Relaxed crystal structures

Tl2TeBr6 (P4/mnc), relaxed in r2SCAN:
{"group": "P4/mnc", "cell": {"a": 7.41, "c": 11.125}, "sites": [["Tl", "4d", 0, 0.5, 0.25], ["Te", "2a", 0, 0, 0], ["Br", "4e", 0, 0, 0.2451], ["Br", "8h", 0.2004, 0.3066, 0]]}

TaTe2Br6 (P-1), relaxed in r2SCAN:
{"group": "P-1", "cell": {"a": 12.85, "b": 12.801, "c": 6.853, "alpha": 80.72, "beta": 100.94, "gamma": 138.51}, "sites": [["Te", "2i", 0.1535, 0.0134, 1.139], ["Te", "2i", 0.1657, 0.2232, 0.9397], ["Ta", "2i", 0.6766, 0.3902, 0.49], ["Br", "2i", 0.4165, 0.1753, 0.6228], ["Br", "2i", 0.8273, 0.4358, 0.8071], ["Br", "2i", 0.7015, 0.5972, 0.5561], ["Br", "2i", 0.9298, 0.6168, 0.3089], ["Br", "2i", 0.5243, 0.3566, 0.1393], ["Br", "2i", 0.6668, 0.2091, 0.3774]]}

NbTe2Br6 (P-1), relaxed in r2SCAN:
{"group": "P-1", "cell": {"a": 12.783, "b": 12.669, "c": 6.839, "alpha": 80.78, "beta": 100.88, "gamma": 138.23}, "sites": [["Te", "2i", 0.1544, 0.0133, 0.138], ["Te", "2i", 0.1653, 0.2243, 0.9375], ["Nb", "2i", 0.6746, 0.3864, 0.4952], ["Br", "2i", 0.4125, 0.1705, 0.6239], ["Br", "2i", 0.8243, 0.4312, 0.8142], ["Br", "2i", 0.7002, 0.597, 0.5575], ["Br", "2i", 0.93, 0.6155, 0.3121], ["Br", "2i", 0.5225, 0.3539, 0.1393], ["Br", "2i", 0.6676, 0.206, 0.3792]]}

Cu2TiBr6 (C2/m), relaxed in r2SCAN:
{"group": "C2/m", "cell": {"a": 6.738, "b": 12.095, "c": 6.27, "beta": 92.9}, "sites": [["Ti", "2a", 0, 0, 0], ["Cu", "4i", 0.8044, 0, 0.4189], ["Br", "4i", 0.3206, 0, 0.238], ["Br", "8j", 0.8586, 0.1575, 0.2201]]}

Cu2TiBr6 (P-3), relaxed in r2SCAN:
{"group": "P-3", "cell": {"a": 6.634, "c": 6.417}, "sites": [["Ti", "1a", 0, 0, 0], ["Cu", "2d", "2/3", "1/3", 0.2048], ["Br", "6g", 0.3043, -0.0089, 0.2334]]}

Cs2SbBr6 (R-3m), relaxed in r2SCAN:
{"group": "R-3m", "cell": {"a": 7.712, "c": 38.67}, "sites": [["Cs", "6c", 0, 0, 0.125], ["Cs", "6c", 0, 0, 0.291], ["Sb", "3a", 0, 0, 0], ["Sb", "3b", 0, 0, 0.5], ["Br", "18h", 0.1648, 0.8352, 0.0398], ["Br", "18h", 0.1648, 0.8352, 0.2058]]}

TaTe2Br6 (C2/m), relaxed in r2SCAN:
{"group": "C2/m", "cell": {"a": 11.848, "b": 10.013, "c": 12.407, "beta": 102.5}, "sites": [["Te", "4g", 0, 0.1921, 0], ["Te", "4i", 0.1336, 0, 0.1178], ["Ta", "4i", 0.6629, 0, 0.2874], ["Br", "8j", 0.2309, 0.3254, 0.1555], ["Br", "8j", 0.1017, 0.3174, 0.3924], ["Br", "4i", 0.864, 0, 0.395], ["Br", "4i", 0.4688, 0, 0.1505]]}
